Relaxed point defects in ZnCdS2 (Pmn21)

Each is one defect in a periodic cell, named by the atoms that it adds and removes. Nearby atoms may have rearranged, and its site needn't be the most stable one. Unless it was free, the lattice is the bulk crystal's, which may come from another functional.

Zn in place of one S atom (Cd12S23Zn13, charge +4), relaxed in r2SCAN+rVV10:
48
Lattice="0 6.9576 -6.4295 0 6.9576 6.4295 11.8043 0 0" pbc="T T T"
S 0.002 7.315 -4.182
S 3.973 7.319 -4.206
S 7.831 7.321 -4.205
Zn 2.043 6.471 -3.399
Zn 9.765 6.487 -3.394
Zn 5.903 6.307 -3.306
Cd 4.006 9.674 -3.314
Cd 7.806 9.679 -3.318
Cd 11.801 4.755 -2.144
S 1.931 6.423 -0.999
S 9.868 6.423 -0.999
S 5.902 6.492 -0.986
S 3.983 2.711 -0.832
S 7.817 2.712 -0.826
S 3.84 9.594 -0.79
S 7.971 9.601 -0.794
S 11.802 2.841 -0.52
Cd 5.903 10.955 -0.173
Zn 4.023 0.543 -0.106
Zn 7.776 0.541 -0.106
Zn 11.8 0.513 -0.121
Cd 5.899 4.143 -0.091
Cd 2.319 11.342 -0.077
Cd 9.491 11.343 -0.07
Zn 4.014 7.433 -0.028
Zn 7.775 7.452 -0.02
Zn 11.8 6.977 0.072
Cd 2.207 4.064 0.159
Cd 9.592 4.068 0.159
S 3.96 7.338 2.258
S 7.848 7.338 2.262
S 0.004 7.403 2.289
S 5.904 4.156 2.417
Zn 0.012 9.622 2.355
S 1.844 11.012 2.41
S 9.976 11.011 2.409
S 5.913 11.105 2.351
Cd 0.003 2.83 2.493
S 9.795 4.214 2.649
S 2.017 4.211 2.65
Cd 3.986 9.702 3.098
Cd 7.839 9.702 3.105
Zn 5.903 6.335 3.155
Zn 2.043 6.453 3.167
Zn 9.77 6.456 3.167
S 5.899 6.406 5.475
S 1.969 6.626 5.477
S 9.828 6.624 5.478

Zn in place of one S atom (Cd12S23Zn13, charge -2), relaxed in r2SCAN+rVV10:
48
Lattice="0 6.9576 -6.4295 0 6.9576 6.4295 11.8043 0 0" pbc="T T T"
S 0.032 7.449 -4.148
S 7.883 7.391 -4.071
S 3.954 7.436 -3.999
S 2.115 4.279 -3.694
Zn 9.929 6.345 -3.313
Zn 5.915 6.414 -3.194
Cd 7.857 9.76 -3.159
Zn 1.942 6.485 -3.111
Cd 3.815 9.808 -3.091
Cd 11.426 9.761 -2.792
S 11.803 2.786 -0.994
S 9.817 6.419 -0.958
S 5.913 6.639 -0.85
S 7.741 2.739 -0.78
S 2.095 6.33 -0.782
S 4.046 2.768 -0.593
S 3.689 9.812 -0.569
S 8.042 9.804 -0.647
Cd 10.407 11.281 -0.428
Zn 0.339 9.426 -0.344
Cd 9.809 4.03 -0.177
Zn 11.795 0.682 -0.064
Zn 7.952 7.566 -0.059
Zn 7.796 0.56 0.026
Zn 0.052 7.208 0.04
Zn 3.888 7.586 0.038
Cd 5.881 10.959 -0.042
Zn 4.035 0.573 0.093
Cd 1.928 3.959 0.074
Cd 5.94 4.284 0.065
Cd 1.555 11.518 0.252
S 9.692 4.209 2.315
S 7.822 7.41 2.302
S 9.868 11.156 2.254
S 11.768 7.158 2.442
S 3.914 7.375 2.387
S 5.917 11.173 2.504
S 1.776 4.076 2.595
S 5.839 4.189 2.594
Cd 0.092 9.694 2.73
Cd 7.957 9.813 3.114
Zn 9.737 6.349 3.2
Zn 5.892 6.419 3.234
Zn 1.965 6.277 3.264
Cd 4.007 9.735 3.308
S 9.759 6.718 5.506
S 5.896 6.445 5.59
S 2.061 6.751 5.556

Zn in place of one S atom (Cd12S23Zn13, charge -4), loosely relaxed in r2SCAN+rVV10:
48
Lattice="0 6.9576 -6.4295 0 6.9576 6.4295 11.8043 0 0" pbc="T T T"
S 0.02 7.431 -4.187
S 3.965 7.4 -4.044
S 7.871 7.424 -4.025
S 5.907 4.209 -3.869
S 9.832 4.284 -3.71
Zn 1.909 6.384 -3.253
Zn 5.923 6.41 -3.178
Zn 9.913 6.498 -3.131
Cd 3.97 9.769 -3.14
Cd 8.044 9.783 -3.057
Cd 0.281 9.871 -2.975
S 0.005 2.726 -1.075
S 2.017 6.437 -0.902
S 9.756 6.39 -0.796
S 5.899 6.596 -0.842
S 4.049 2.721 -0.701
S 7.738 2.769 -0.653
Zn 11.324 9.447 -0.701
S 3.759 9.748 -0.647
S 7.845 9.758 -0.565
Cd 1.409 11.132 -0.39
Cd 1.928 4.014 -0.257
Zn 0.035 0.666 -0.088
Cd 9.897 3.978 -0.105
Zn 3.886 7.546 -0.034
Zn 7.908 7.543 0.028
Cd 5.789 11.001 0.016
Cd 10.017 11.388 0.041
Zn 3.978 0.536 0.053
Zn 7.782 0.591 0.072
Cd 5.868 4.259 0.09
Zn 0.029 7.369 0.118
Cd 11.79 9.695 1.899
S 2.163 4.215 2.26
S 3.996 7.404 2.333
S 9.928 4.133 2.424
S 7.884 7.388 2.384
S 2.036 11.21 2.394
S 0.035 7.12 2.497
S 5.998 4.19 2.613
Zn 2.063 6.326 3.228
Cd 3.865 9.794 3.201
Cd 7.913 9.785 3.24
Zn 9.82 6.275 3.26
Zn 5.929 6.414 3.252
S 2.066 6.644 5.529
S 9.735 6.782 5.539
S 5.897 6.467 5.604

Zn in place of one S atom (Cd12S23Zn13, charge +1, atomic moments summing to 0.5 μB), relaxed in r2SCAN+rVV10:
48
Lattice="0 6.9576 -6.4295 0 6.9576 6.4295 11.8043 0 0" pbc="T T T"
S 0.001 7.267 -4.145
S 3.935 7.395 -4.087
S 7.873 7.396 -4.09
Cd 11.798 9.679 -3.611
Zn 2.003 6.383 -3.232
Zn 5.905 6.411 -3.225
Zn 9.804 6.371 -3.248
Cd 3.938 9.758 -3.197
Cd 7.865 9.756 -3.194
S 2.019 6.478 -0.889
S 9.776 6.472 -0.902
S 5.902 6.606 -0.884
Zn 0.023 9.499 -0.871
S 7.801 2.744 -0.726
S 3.996 2.751 -0.72
S 11.801 2.797 -0.666
S 3.761 9.786 -0.669
S 8.039 9.786 -0.665
Zn 11.802 0.571 -0.061
Cd 5.899 11.044 -0.063
Zn 3.976 0.559 0.004
Zn 7.827 0.552 0.001
Cd 2.043 4.101 -0.001
Cd 9.75 4.098 -0.01
Cd 5.902 4.23 -0.002
Zn 11.793 7.125 -0.036
Zn 3.942 7.572 0
Zn 7.863 7.571 -0.002
Cd 1.778 11.29 0.025
Cd 10.034 11.272 0.016
S 3.947 7.376 2.324
S 7.855 7.375 2.322
S 11.8 7.416 2.268
S 1.957 4.211 2.542
S 5.902 4.193 2.526
S 9.84 4.212 2.533
S 1.982 11.133 2.521
S 9.832 11.122 2.512
S 5.905 11.177 2.466
Zn 1.968 6.449 3.176
Zn 5.901 6.398 3.222
Zn 9.829 6.446 3.179
Cd 3.978 9.747 3.184
Cd 7.831 9.745 3.178
Cd 0.007 9.771 3.237
S 1.981 6.633 5.502
S 9.823 6.621 5.505
S 5.898 6.492 5.559

Zn in place of one S atom (Cd12S23Zn13, charge +3, atomic moments summing to 0.6 μB), relaxed in r2SCAN+rVV10:
48
Lattice="0 6.9576 -6.4295 0 6.9576 6.4295 11.8043 0 0" pbc="T T T"
S 3.941 7.295 -4.195
S 7.87 7.295 -4.196
S 0.003 7.282 -4.116
Cd 7.814 9.667 -3.352
Zn 5.907 6.331 -3.306
Zn 2.023 6.39 -3.329
Zn 9.788 6.389 -3.333
Cd 3.992 9.667 -3.349
Cd 0.002 4.711 -2.107
S 5.908 6.502 -0.981
S 2.042 6.51 -0.932
S 9.775 6.505 -0.936
S 3.967 2.724 -0.816
S 7.835 2.727 -0.814
S 3.91 9.615 -0.827
S 7.898 9.605 -0.83
S 0.001 2.756 -0.444
Zn 3.99 0.547 -0.094
Zn 7.814 0.549 -0.095
Cd 5.899 4.153 -0.105
Cd 5.907 11.008 -0.143
Cd 2.33 11.316 -0.139
Cd 9.458 11.322 -0.137
Zn 0.003 0.46 -0.036
Zn 0.006 6.945 0.015
Zn 4.034 7.471 -0.005
Zn 7.782 7.461 0.001
Cd 2.168 4.114 0.116
Cd 9.638 4.111 0.116
S 3.973 7.344 2.287
S 7.834 7.343 2.292
S 0.001 7.419 2.25
Zn 11.799 9.653 2.349
S 1.866 10.988 2.323
S 9.93 10.991 2.322
Cd 0.001 2.807 2.421
S 5.903 4.157 2.409
S 5.902 11.113 2.381
S 2.01 4.218 2.631
S 9.797 4.218 2.629
Cd 3.96 9.712 3.106
Cd 7.841 9.711 3.109
Zn 5.902 6.328 3.179
Zn 2.021 6.463 3.152
Zn 9.786 6.462 3.154
S 5.903 6.449 5.497
S 1.962 6.618 5.466
S 9.845 6.62 5.468

Zn in place of one S atom (Cd12S23Zn13, charge -1, atomic moments summing to 0.5 μB), relaxed in r2SCAN+rVV10:
48
Lattice="0 6.9576 -6.4295 0 6.9576 6.4295 11.8043 0 0" pbc="T T T"
S 0.016 7.235 -4.223
S 3.937 7.42 -4.034
S 7.885 7.42 -4.044
S 2.024 4.174 -3.835
Cd 11.76 9.668 -3.355
Zn 1.972 6.389 -3.189
Zn 5.912 6.431 -3.196
Zn 9.863 6.391 -3.209
Cd 3.85 9.782 -3.092
Cd 7.934 9.783 -3.104
S 2.047 6.418 -0.856
S 9.792 6.447 -0.873
S 5.91 6.647 -0.851
Zn 0.04 9.41 -0.877
S 4.061 2.748 -0.681
S 7.74 2.757 -0.704
S 11.799 2.775 -0.726
S 3.661 9.841 -0.575
S 8.123 9.843 -0.585
Zn 0 0.555 -0.108
Cd 9.758 4.075 -0.078
Cd 5.89 10.976 -0.058
Zn 7.807 0.571 0.044
Cd 2.037 4.05 -0.043
Zn 0.027 7.271 0.032
Zn 3.897 7.605 -0.004
Zn 7.923 7.6 -0.011
Zn 4.003 0.561 0.055
Cd 5.902 4.289 0.088
Cd 10.351 11.335 0.06
Cd 1.416 11.371 0.123
S 3.963 7.374 2.34
S 7.839 7.378 2.334
S 9.811 4.226 2.434
S 0.004 7.323 2.391
S 1.951 4.205 2.466
S 5.902 11.195 2.486
S 5.891 4.157 2.615
S 9.8 11.132 2.565
Zn 1.999 6.384 3.221
Zn 9.807 6.4 3.212
Cd 0.006 9.739 3.154
Cd 3.994 9.737 3.221
Cd 7.826 9.747 3.198
Zn 5.903 6.384 3.252
S 2.053 6.66 5.527
S 9.755 6.661 5.519
S 5.905 6.459 5.597

Zn in place of one S atom (Cd12S23Zn13, charge -3, atomic moments summing to 0.5 μB), relaxed in r2SCAN+rVV10:
48
Lattice="0 6.9576 -6.4295 0 6.9576 6.4295 11.8043 0 0" pbc="T T T"
S 11.797 7.406 -4.225
S 3.949 7.386 -4.047
S 7.863 7.418 -4.033
S 9.794 4.256 -3.745
Zn 1.881 6.385 -3.255
Zn 5.916 6.398 -3.193
Zn 9.899 6.469 -3.166
Cd 3.926 9.749 -3.142
Cd 7.981 9.779 -3.095
Cd 0.171 9.825 -3.002
S 11.802 2.754 -1.101
S 1.995 6.425 -0.904
S 5.898 6.633 -0.853
S 9.76 6.398 -0.826
S 4.056 2.752 -0.702
S 7.736 2.774 -0.656
Zn 11.581 9.442 -0.623
S 3.751 9.788 -0.638
S 8.027 9.808 -0.582
Cd 1.921 4.008 -0.209
Cd 1.455 11.301 -0.248
Zn 0.017 0.696 -0.126
Cd 9.889 3.981 -0.115
Zn 3.856 7.56 -0.045
Zn 7.924 7.577 0.004
Cd 5.875 10.96 -0.033
Zn 4.021 0.563 0.051
Zn 7.774 0.588 0.061
Cd 5.878 4.291 0.083
Zn 11.787 7.292 0.14
Cd 10.2 11.424 0.09
Cd 11.771 9.628 2.047
S 2.092 4.18 2.313
S 3.978 7.401 2.32
S 9.881 4.128 2.414
S 7.875 7.387 2.361
S 2.002 11.184 2.433
S 0.021 7.07 2.504
S 5.896 11.159 2.517
S 5.948 4.185 2.609
Zn 2.07 6.309 3.223
Zn 5.916 6.418 3.236
Cd 3.876 9.787 3.2
Cd 7.871 9.769 3.242
Zn 9.792 6.271 3.256
S 2.084 6.715 5.511
S 9.727 6.748 5.535
S 5.905 6.451 5.59

One Zn vacancy (Cd24S48Zn23, charge -2), relaxed in r2SCAN+rVV10:
95
Lattice="11.8043 -6.9576 0 11.8043 6.9576 0 0 -6.9576 12.8589" pbc="T T T"
S 11.805 -6.567 2.281
S 3.922 0.41 2.321
S 7.866 0.42 2.333
S 11.804 0.431 2.322
S 15.742 0.42 2.333
S 19.686 0.41 2.321
S 5.911 -2.752 2.492
S 17.697 -2.752 2.492
S 9.857 -2.746 2.479
S 13.752 -2.746 2.479
S 9.824 4.214 2.484
S 13.785 4.214 2.484
Cd 7.898 -4.161 3.139
Cd 11.804 -4.241 3.101
Cd 15.71 -4.16 3.139
Cd 11.804 2.829 3.139
Zn 9.921 -7.473 3.191
Zn 13.688 -7.473 3.192
Zn 9.843 -0.556 3.191
Zn 13.766 -0.556 3.191
Zn 5.879 -0.543 3.19
Zn 17.73 -0.543 3.19
Cd 7.873 2.812 3.161
Cd 15.736 2.812 3.161
S 5.895 -0.433 5.545
S 9.838 -0.424 5.54
S 13.771 -0.424 5.54
S 17.715 -0.433 5.545
S 9.834 -7.398 5.568
S 13.776 -7.398 5.568
S 3.932 -4.208 5.695
S 7.867 -4.214 5.682
S 11.805 -4.218 5.667
S 15.742 -4.214 5.682
S 19.677 -4.208 5.695
S 11.804 2.737 5.675
Zn 7.881 -6.411 6.425
Zn 11.805 -6.41 6.414
Zn 15.729 -6.411 6.425
Cd 1.954 -2.823 6.414
Cd 5.904 -2.818 6.403
Cd 9.847 -2.818 6.374
Cd 13.762 -2.818 6.374
Cd 17.705 -2.818 6.402
Cd 21.655 -2.823 6.414
Zn 7.865 0.545 6.41
Zn 15.744 0.545 6.41
Zn 11.805 0.55 6.449
S 3.954 -6.522 8.741
S 19.654 -6.522 8.741
S 7.876 -6.526 8.769
S 11.803 -6.517 8.767
S 15.731 -6.526 8.769
S 11.804 0.407 8.764
S 9.867 -9.726 8.935
S 13.74 -9.726 8.935
S 5.894 -2.755 8.928
S 9.833 -2.751 8.896
S 13.774 -2.751 8.896
S 17.713 -2.755 8.928
Zn 5.901 -7.499 9.639
Zn 9.847 -7.515 9.636
Zn 13.759 -7.516 9.636
Zn 17.706 -7.499 9.639
Cd 3.914 -4.152 9.649
Cd 19.693 -4.152 9.649
Cd 7.878 -4.14 9.641
Cd 11.804 -4.131 9.637
Cd 15.73 -4.14 9.641
Zn 9.809 -0.551 9.695
Zn 13.799 -0.55 9.696
Cd 11.803 -11.158 9.774
S 5.936 -7.381 11.976
S 9.848 -7.406 11.976
S 13.76 -7.406 11.976
S 17.673 -7.381 11.976
S 1.981 -7.343 11.96
S 21.627 -7.343 11.96
S 11.804 -11.315 12.234
S 7.859 -11.155 12.163
S 15.748 -11.155 12.163
S 7.906 -4.206 12.16
S 11.804 -4.19 12.155
S 15.702 -4.206 12.16
Cd 5.885 -9.767 12.818
Cd 9.935 -9.826 12.787
Cd 13.672 -9.827 12.787
Cd 17.722 -9.767 12.817
Zn 3.901 -6.452 12.801
Zn 19.708 -6.452 12.801
Zn 7.896 -6.418 12.839
Zn 11.804 -6.406 12.828
Zn 15.713 -6.418 12.84
Cd 9.858 -2.698 12.798
Cd 13.749 -2.697 12.798

One Cd vacancy (Cd23S48Zn24, charge -2), relaxed in r2SCAN+rVV10:
95
Lattice="11.8043 -6.9576 0 11.8043 6.9576 0 0 -6.9576 12.8589" pbc="T T T"
Cd 5.92 -2.814 0.001
Cd 17.689 -2.814 0.001
Zn 7.889 0.542 0.002
Zn 11.806 0.547 0.006
Zn 15.72 0.542 0.002
Zn 3.922 0.558 0.012
Zn 19.688 0.558 0.012
Zn 11.805 -6.404 0.082
Cd 9.9 -2.825 0.154
Cd 13.71 -2.826 0.155
S 7.866 0.43 2.342
S 15.743 0.43 2.342
S 3.929 0.456 2.348
S 11.805 0.457 2.341
S 19.68 0.456 2.348
S 11.805 -6.403 2.36
S 5.956 -2.76 2.524
S 17.653 -2.76 2.524
S 9.814 4.232 2.513
S 13.796 4.232 2.513
S 10.077 -2.807 2.614
S 13.533 -2.807 2.614
Zn 9.922 -7.428 3.17
Zn 13.686 -7.428 3.17
Cd 8.046 -4.08 3.171
Cd 15.563 -4.08 3.171
Zn 9.841 -0.628 3.175
Zn 13.768 -0.628 3.175
Zn 5.884 -0.539 3.198
Zn 17.725 -0.539 3.198
Cd 7.843 2.814 3.184
Cd 11.805 2.836 3.166
Cd 15.767 2.815 3.184
S 9.847 -7.385 5.547
S 13.764 -7.386 5.546
S 11.805 -4.243 5.47
S 9.836 -0.444 5.549
S 13.774 -0.444 5.549
S 5.906 -0.425 5.557
S 17.704 -0.424 5.557
S 3.938 -4.212 5.715
S 7.872 -4.208 5.715
S 15.738 -4.208 5.716
S 19.672 -4.213 5.715
S 11.805 2.743 5.699
Cd 9.947 -2.88 6.314
Cd 13.663 -2.88 6.314
Zn 7.889 -6.411 6.402
Zn 15.722 -6.412 6.403
Zn 11.806 -6.305 6.392
Cd 1.965 -2.798 6.374
Cd 5.915 -2.811 6.397
Cd 17.695 -2.811 6.397
Cd 21.645 -2.798 6.374
Zn 7.892 0.535 6.42
Zn 11.805 0.528 6.396
Zn 15.718 0.536 6.419
S 3.943 -6.516 8.775
S 7.877 -6.524 8.767
S 11.805 -6.518 8.765
S 15.733 -6.524 8.767
S 19.667 -6.516 8.775
S 11.805 0.432 8.751
S 9.841 -9.693 8.903
S 13.768 -9.693 8.903
S 5.893 -2.744 8.933
S 9.839 -2.735 8.873
S 13.77 -2.735 8.873
S 17.716 -2.744 8.933
Cd 11.804 -11.098 9.613
Zn 5.912 -7.495 9.649
Zn 17.698 -7.495 9.649
Cd 3.914 -4.132 9.648
Cd 7.886 -4.131 9.604
Cd 11.804 -4.126 9.591
Cd 15.722 -4.131 9.604
Cd 19.694 -4.132 9.648
Zn 9.841 -0.546 9.633
Zn 13.77 -0.545 9.633
Zn 9.851 -7.498 9.653
Zn 13.758 -7.498 9.653
S 1.967 -7.385 11.973
S 5.902 -7.381 11.994
S 9.844 -7.414 11.995
S 13.766 -7.415 11.995
S 17.708 -7.381 11.994
S 21.643 -7.385 11.973
S 11.805 -11.18 12.107
S 7.864 -4.206 12.138
S 11.805 -4.205 12.125
S 15.745 -4.206 12.138
S 7.913 -11.144 12.168
S 15.696 -11.144 12.168
Cd 9.84 -2.801 12.85
Cd 13.77 -2.801 12.85
